Relaxed structures from a DFT study of rutile TiO2 with 1 Mg for Ti and 1 O vacancy in 8 formula units; lowest arrangement found, (001) film at 0% biaxial strain

They can include metastable forms, forms that only their symmetry keeps from distorting, and reference structures, such as a clean host or a free molecule. Many lattices were held, and may come from another functional. Learned potentials proposed many of the starting structures, and made any amorphous part.

A crystal, started in the rutile structure (MgTi7O15), relaxed in PBEsol while clamped as a (001) film:
{"group": "Cm", "cell": {"a": 13.596, "b": 6.427, "c": 6.611, "beta": 118.97}, "sites": [["Mg", "2a", 0.3707, 0.5, 0.3742], ["O", "2a", 0.0059, 0.5, 0.1931], ["O", "2a", 0.0062, 0.5, 0.798], ["O", "2a", 0.0124, 0, 0.671], ["O", "2a", 0.2439, 0.5, 0.4439], ["O", "2a", 0.2467, 0.5, 0.0362], ["O", "2a", 0.2604, 0, 0.5619], ["O", "2a", 0.264, 0, 0.9594], ["O", "4b", 0.1265, 0.1914, 0.1217], ["O", "4b", 0.1301, 0.2977, 0.618], ["O", "4b", 0.3813, 0.1913, 0.3706], ["O", "4b", 0.3859, 0.3086, 0.8779], ["Ti", "2a", 0.0031, 0.5, 0.4895], ["Ti", "2a", 0.0089, 0, 0.937], ["Ti", "2a", 0.1403, 0.5, 0.1415], ["Ti", "2a", 0.1559, 0, 0.6739], ["Ti", "2a", 0.2561, 0.5, 0.7601], ["Ti", "2a", 0.2612, 0, 0.2732], ["Ti", "2a", 0.3982, 0, 0.8833]]}

A crystal, started in the rutile structure (MgTi7O15), relaxed in r2SCAN+rVV10 while clamped as a (001) film:
{"group": "Cm", "cell": {"a": 13.619, "b": 6.42, "c": 6.587, "beta": 118.85}, "sites": [["Mg", "2a", 0.371, 0.5, 0.3731], ["O", "2a", 0.0065, 0.5, 0.1939], ["O", "2a", 0.0065, 0.5, 0.7988], ["O", "2a", 0.0118, 0, 0.6706], ["O", "2a", 0.2457, 0.5, 0.4448], ["O", "2a", 0.2472, 0.5, 0.037], ["O", "2a", 0.2609, 0, 0.5622], ["O", "2a", 0.2632, 0, 0.9582], ["O", "4b", 0.1267, 0.1913, 0.1228], ["O", "4b", 0.1303, 0.2975, 0.6173], ["O", "4b", 0.3814, 0.1918, 0.3702], ["O", "4b", 0.3861, 0.3084, 0.8795], ["Ti", "2a", 0.0021, 0.5, 0.4887], ["Ti", "2a", 0.0083, 0, 0.9376], ["Ti", "2a", 0.1406, 0.5, 0.1422], ["Ti", "2a", 0.155, 0, 0.6719], ["Ti", "2a", 0.2553, 0.5, 0.7586], ["Ti", "2a", 0.2609, 0, 0.2722], ["Ti", "2a", 0.3978, 0, 0.8835]]}

A crystal, started in the rutile structure (MgTi7O15), relaxed in LDA while clamped as a (001) film:
{"group": "Cm", "cell": {"a": 13.492, "b": 6.371, "c": 6.541, "beta": 118.92}, "sites": [["Mg", "2a", 0.3705, 0.5, 0.3728], ["O", "2a", 0.0062, 0.5, 0.1944], ["O", "2a", 0.007, 0.5, 0.7991], ["O", "2a", 0.0118, 0, 0.67], ["O", "2a", 0.2446, 0.5, 0.4454], ["O", "2a", 0.2466, 0.5, 0.0358], ["O", "2a", 0.2607, 0, 0.5626], ["O", "2a", 0.2646, 0, 0.9608], ["O", "4b", 0.1265, 0.1917, 0.1221], ["O", "4b", 0.1301, 0.2973, 0.6179], ["O", "4b", 0.3812, 0.1919, 0.371], ["O", "4b", 0.386, 0.3081, 0.8787], ["Ti", "2a", 0.0031, 0.5, 0.4902], ["Ti", "2a", 0.0086, 0, 0.9376], ["Ti", "2a", 0.14, 0.5, 0.1389], ["Ti", "2a", 0.1554, 0, 0.6731], ["Ti", "2a", 0.2562, 0.5, 0.7568], ["Ti", "2a", 0.2612, 0, 0.272], ["Ti", "2a", 0.3976, 0, 0.8841]]}
